Relaxed structures from a DFT study of TaF5 adsorbed on bare TiN(100)

They can include metastable forms and reference structures, such as a clean host or a free molecule. Learned potentials proposed many of the starting structures, and made any amorphous part.

A slab (F5N52TaTi52), relaxed in rev-vdW-DF2 with the first 52 atoms held:
110
Lattice="10.7851 0 0 0 10.7851 0 0 0 27.0378" pbc="T T F"
N 0 0 5.007
Ti 2.074 0.415 5.007
N 4.148 0.829 5.007
Ti 6.222 1.245 5.007
N 8.297 1.659 5.007
Ti 10.37 2.074 5.007
N 1.659 2.489 5.007
Ti 3.733 2.904 5.007
N 5.807 3.319 5.007
Ti 7.881 3.733 5.007
N 9.955 4.148 5.007
Ti 1.245 4.563 5.007
N 3.319 4.978 5.007
Ti 5.393 5.393 5.007
N 7.466 5.807 5.007
Ti 9.54 6.222 5.007
N 0.829 6.637 5.007
Ti 2.904 7.052 5.007
N 4.978 7.466 5.007
Ti 7.052 7.881 5.007
N 9.126 8.297 5.007
Ti 0.415 8.711 5.007
N 2.489 9.126 5.007
Ti 4.563 9.54 5.007
N 6.637 9.955 5.007
Ti 8.711 10.37 5.007
Ti 0 0 7.122
N 2.074 0.415 7.122
Ti 4.148 0.829 7.122
N 6.222 1.245 7.122
Ti 8.297 1.659 7.122
N 10.37 2.074 7.122
Ti 1.659 2.489 7.122
N 3.733 2.904 7.122
Ti 5.807 3.319 7.122
N 7.881 3.733 7.122
Ti 9.955 4.148 7.122
N 1.245 4.563 7.122
Ti 3.319 4.978 7.122
N 5.393 5.393 7.122
Ti 7.466 5.807 7.122
N 9.54 6.222 7.122
Ti 0.829 6.637 7.122
N 2.904 7.052 7.122
Ti 4.978 7.466 7.122
N 7.052 7.881 7.122
Ti 9.126 8.297 7.122
N 0.415 8.711 7.122
Ti 2.489 9.126 7.122
N 4.563 9.54 7.122
Ti 6.637 9.955 7.122
N 8.711 10.37 7.122
Ti 2.055 0.414 9.232
Ti 6.244 1.232 9.232
Ti 10.359 2.052 9.233
N 1.656 2.487 9.248
Ti 3.737 2.91 9.222
N 5.809 3.316 9.248
Ti 7.882 3.714 9.232
Ti 1.251 4.56 9.222
N 3.319 4.978 9.245
Ti 5.385 5.396 9.222
Ti 9.539 6.241 9.232
N 0.827 6.639 9.248
Ti 2.901 7.045 9.222
N 4.981 7.468 9.248
Ti 7.063 7.904 9.233
Ti 0.393 8.722 9.233
Ti 4.582 9.542 9.232
N 4.148 0.83 9.251
N 8.299 1.658 9.257
N 9.956 4.149 9.251
N 7.467 5.807 9.251
N 9.123 8.296 9.258
N 2.489 9.126 9.251
N 6.637 9.959 9.257
N 0 10.782 9.258
Ti 8.711 10.37 9.372
Ti 4.13 0.839 11.237
Ti 1.659 2.504 11.237
Ti 5.792 3.318 11.237
Ti 9.966 4.166 11.237
Ti 3.319 4.978 11.24
Ti 7.456 5.79 11.237
Ti 0.846 6.637 11.237
Ti 4.978 7.451 11.237
Ti 2.507 9.116 11.237
Ti 0.093 0.011 11.322
Ti 8.285 1.752 11.322
Ti 9.136 8.203 11.323
Ti 6.543 9.945 11.322
N 2.093 0.422 11.379
N 6.203 1.257 11.36
N 10.382 2.092 11.36
N 3.732 2.91 11.384
N 7.873 3.752 11.379
N 1.252 4.564 11.384
N 5.386 5.391 11.385
N 9.548 6.203 11.379
N 2.905 7.045 11.385
N 7.039 7.863 11.36
N 0.433 8.698 11.36
N 4.544 9.533 11.379
N 8.711 10.37 11.469
F 8.322 1.531 13.505
F 9.099 8.423 13.504
F 6.765 9.981 13.504
Ta 8.711 10.37 13.513
F 10.658 10.759 13.505
F 8.711 10.368 15.423

A slab (F5N52TaTi52), relaxed in vdW-DF2 with the first 52 atoms held:
110
Lattice="11.0371 0 0 0 11.0371 0 0 0 27.6696" pbc="T T F"
N 0 0 5.124
Ti 2.122 0.424 5.124
N 4.245 0.849 5.124
Ti 6.367 1.274 5.124
N 8.491 1.698 5.124
Ti 10.613 2.122 5.124
N 1.698 2.547 5.124
Ti 3.821 2.972 5.124
N 5.943 3.396 5.124
Ti 8.065 3.821 5.124
N 10.188 4.245 5.124
Ti 1.274 4.67 5.124
N 3.396 5.094 5.124
Ti 5.519 5.519 5.124
N 7.641 5.943 5.124
Ti 9.763 6.367 5.124
N 0.849 6.792 5.124
Ti 2.972 7.217 5.124
N 5.094 7.641 5.124
Ti 7.217 8.065 5.124
N 9.339 8.491 5.124
Ti 0.424 8.915 5.124
N 2.547 9.339 5.124
Ti 4.67 9.763 5.124
N 6.792 10.188 5.124
Ti 8.915 10.613 5.124
Ti 0 0 7.288
N 2.122 0.424 7.288
Ti 4.245 0.849 7.288
N 6.367 1.274 7.288
Ti 8.491 1.698 7.288
N 10.613 2.122 7.288
Ti 1.698 2.547 7.288
N 3.821 2.972 7.288
Ti 5.943 3.396 7.288
N 8.065 3.821 7.288
Ti 10.188 4.245 7.288
N 1.274 4.67 7.288
Ti 3.396 5.094 7.288
N 5.519 5.519 7.288
Ti 7.641 5.943 7.288
N 9.763 6.367 7.288
Ti 0.849 6.792 7.288
N 2.972 7.217 7.288
Ti 5.094 7.641 7.288
N 7.217 8.065 7.288
Ti 9.339 8.491 7.288
N 0.424 8.915 7.288
Ti 2.547 9.339 7.288
N 4.67 9.763 7.288
Ti 6.792 10.188 7.288
N 8.915 10.613 7.288
Ti 2.097 0.424 9.448
Ti 3.824 2.981 9.433
Ti 8.066 3.795 9.448
Ti 1.283 4.667 9.433
Ti 5.508 5.522 9.433
Ti 9.762 6.392 9.448
Ti 2.968 7.207 9.433
Ti 4.695 9.765 9.448
N 4.243 0.85 9.476
Ti 6.399 1.256 9.458
N 8.494 1.696 9.488
Ti 10.596 2.091 9.459
N 1.694 2.545 9.473
N 5.945 3.392 9.473
N 10.189 4.247 9.476
N 3.396 5.094 9.467
N 7.641 5.942 9.476
N 0.847 6.796 9.473
N 5.099 7.643 9.473
Ti 7.234 8.098 9.459
N 9.335 8.492 9.489
Ti 0.393 8.932 9.459
N 2.549 9.339 9.476
N 6.794 10.192 9.488
N 11.036 11.034 9.489
Ti 8.915 10.613 9.626
Ti 4.21 0.868 11.502
Ti 1.693 2.575 11.504
Ti 5.914 3.391 11.504
Ti 10.208 4.28 11.502
Ti 3.396 5.094 11.508
Ti 7.621 5.908 11.502
Ti 0.878 6.797 11.504
Ti 5.099 7.612 11.504
Ti 2.582 9.319 11.502
Ti 0.135 0.007 11.603
N 2.145 0.434 11.64
N 6.343 1.288 11.616
Ti 8.483 1.833 11.603
N 10.627 2.146 11.616
N 3.817 2.981 11.638
N 8.056 3.842 11.64
N 1.284 4.673 11.638
N 5.509 5.515 11.639
N 9.773 6.346 11.64
N 2.974 7.207 11.639
N 7.201 8.042 11.616
Ti 9.345 8.355 11.604
N 0.448 8.899 11.616
N 4.648 9.754 11.64
Ti 6.657 10.181 11.603
N 8.915 10.613 11.78
F 8.525 1.555 13.818
F 9.304 8.631 13.817
F 6.934 10.223 13.817
Ta 8.915 10.612 13.837
F 10.895 11.002 13.818
F 8.915 10.611 15.78
